Relaxed structures from a DFT study of Rh on Ru's site at the coherent twin boundary on (111) in Ru (Fm-3m)

They can include metastable forms and reference structures, such as a clean host or a free molecule. Learned potentials proposed many of the starting structures, and made any amorphous part.

A guest at one site (RhRu191), relaxed in r2SCAN:
192
Lattice="8.0305 -4.6364 0 0 9.2729 0 0 0 34.8831" pbc="T T T"
Ru 4.015 -2.318 0.041
Ru 6.686 -2.307 0.041
Rh 0 0 0.041
Ru 2.69 0 0.041
Ru 5.354 0 0.041
Ru 1.345 2.329 0.041
Ru 4.015 2.318 0.041
Ru 6.686 2.307 0.041
Ru 0 4.636 0.041
Ru 2.677 4.636 0.041
Ru 5.341 4.636 0.041
Ru 1.345 6.944 0.041
Ru 5.356 -3.092 2.229
Ru 1.346 -0.777 2.242
Ru 4.013 -0.772 2.233
Ru 6.692 -0.775 2.233
Ru 2.674 1.544 2.229
Ru 5.356 1.547 2.233
Ru 0 1.554 2.242
Ru 1.338 3.862 2.233
Ru 4.017 3.865 2.233
Ru 6.685 3.86 2.242
Ru 0 6.185 2.229
Ru 2.675 6.183 2.233
Ru 6.692 -3.864 4.397
Ru 2.674 -1.544 4.394
Ru 5.352 -1.544 4.399
Ru 1.338 0.773 4.397
Ru 4.017 0.774 4.399
Ru 6.692 0.77 4.399
Ru 0 3.088 4.394
Ru 2.679 3.092 4.399
Ru 5.356 3.092 4.394
Ru 1.339 5.407 4.399
Ru 4.013 5.41 4.399
Ru 0 7.728 4.397
Ru 4.018 -2.32 6.627
Ru 6.692 -2.319 6.624
Ru 0 0 6.625
Ru 2.677 0 6.624
Ru 5.354 0 6.622
Ru 1.339 2.318 6.624
Ru 4.012 2.316 6.627
Ru 6.693 2.318 6.624
Ru 0 4.64 6.627
Ru 2.677 4.636 6.622
Ru 5.354 4.637 6.624
Ru 1.338 6.955 6.624
Ru 5.354 -3.091 8.761
Ru 1.338 -0.773 8.762
Ru 4.015 -0.773 8.763
Ru 6.692 -0.773 8.763
Ru 0 1.545 8.762
Ru 2.677 1.545 8.761
Ru 5.354 1.545 8.763
Ru 1.338 3.864 8.763
Ru 4.015 3.864 8.763
Ru 6.692 3.864 8.762
Ru 0 6.182 8.761
Ru 2.677 6.182 8.763
Ru 4.015 -2.318 10.9
Ru 6.693 -2.318 10.899
Ru 0 0 10.899
Ru 2.677 -0.001 10.899
Ru 5.354 0 10.899
Ru 1.338 2.319 10.899
Ru 4.016 2.318 10.9
Ru 6.692 2.318 10.899
Ru 0 4.636 10.9
Ru 2.677 4.636 10.899
Ru 5.354 4.636 10.899
Ru 1.339 6.955 10.899
Ru 6.692 -3.864 13.126
Ru 2.677 -1.545 13.125
Ru 5.354 -1.546 13.126
Ru 1.339 0.773 13.126
Ru 4.015 0.773 13.126
Ru 6.692 0.773 13.126
Ru 0 3.091 13.125
Ru 2.677 3.091 13.126
Ru 5.354 3.091 13.125
Ru 1.338 5.409 13.126
Ru 4.016 5.409 13.126
Ru 0 7.727 13.126
Ru 5.354 -3.091 15.291
Ru 1.338 -0.773 15.291
Ru 4.015 -0.773 15.291
Ru 6.692 -0.773 15.291
Ru 0 1.545 15.291
Ru 2.677 1.545 15.291
Ru 5.354 1.545 15.291
Ru 1.338 3.864 15.291
Ru 4.015 3.864 15.291
Ru 6.692 3.864 15.291
Ru 0 6.182 15.291
Ru 2.677 6.182 15.291
Ru 4.015 -2.318 17.482
Ru 6.692 -2.318 17.482
Ru 0 0 17.482
Ru 2.677 0 17.482
Ru 5.354 0 17.482
Ru 1.338 2.318 17.482
Ru 4.015 2.318 17.482
Ru 6.692 2.318 17.482
Ru 0 4.636 17.482
Ru 2.677 4.636 17.482
Ru 5.354 4.636 17.482
Ru 1.338 6.955 17.482
Ru 6.692 -3.864 19.673
Ru 2.677 -1.545 19.674
Ru 5.354 -1.545 19.673
Ru 1.338 0.773 19.673
Ru 4.015 0.773 19.673
Ru 6.692 0.773 19.673
Ru 0 3.091 19.674
Ru 2.677 3.091 19.673
Ru 5.354 3.091 19.674
Ru 1.338 5.409 19.673
Ru 4.015 5.409 19.673
Ru 0 7.728 19.673
Ru 5.354 -3.091 21.84
Ru 1.339 -0.773 21.839
Ru 4.015 -0.773 21.839
Ru 6.692 -0.773 21.839
Ru 0 1.546 21.839
Ru 2.677 1.545 21.84
Ru 5.354 1.546 21.839
Ru 1.338 3.863 21.839
Ru 4.016 3.864 21.839
Ru 6.692 3.864 21.839
Ru 0 6.182 21.84
Ru 2.677 6.182 21.839
Ru 4.016 -2.318 24.065
Ru 6.692 -2.318 24.066
Ru 0 0 24.066
Ru 2.677 0.001 24.066
Ru 5.354 0 24.066
Ru 1.339 2.318 24.066
Ru 4.015 2.318 24.065
Ru 6.693 2.318 24.066
Ru 0 4.637 24.065
Ru 2.677 4.636 24.066
Ru 5.354 4.637 24.066
Ru 1.338 6.954 24.066
Ru 6.692 -3.864 26.203
Ru 2.677 -1.545 26.204
Ru 5.354 -1.545 26.202
Ru 1.338 0.773 26.203
Ru 4.015 0.773 26.202
Ru 6.692 0.773 26.202
Ru 0 3.091 26.204
Ru 2.677 3.091 26.202
Ru 5.354 3.091 26.204
Ru 1.338 5.409 26.202
Ru 4.015 5.409 26.202
Ru 0 7.727 26.203
Ru 4.012 -2.316 28.337
Ru 6.693 -2.318 28.341
Ru 0 0 28.34
Ru 2.677 0 28.341
Ru 5.354 0 28.343
Ru 1.338 2.318 28.341
Ru 4.018 2.32 28.337
Ru 6.692 2.319 28.341
Ru 0 4.633 28.337
Ru 2.677 4.636 28.343
Ru 5.354 4.636 28.341
Ru 1.339 6.955 28.341
Ru 5.356 -3.092 30.571
Ru 1.338 -0.773 30.568
Ru 4.017 -0.774 30.565
Ru 6.692 -0.77 30.565
Ru 0 1.545 30.568
Ru 2.674 1.544 30.571
Ru 5.352 1.544 30.565
Ru 1.339 3.866 30.565
Ru 4.013 3.863 30.565
Ru 6.692 3.864 30.568
Ru 0 6.185 30.571
Ru 2.679 6.181 30.565
Ru 6.685 -3.86 32.723
Ru 2.674 -1.544 32.736
Ru 5.356 -1.547 32.732
Ru 1.346 0.777 32.723
Ru 4.013 0.772 32.732
Ru 6.692 0.775 32.732
Ru 0 3.088 32.736
Ru 2.675 3.09 32.732
Ru 5.356 3.092 32.736
Ru 1.338 5.411 32.732
Ru 4.017 5.408 32.732
Ru 0 7.719 32.723
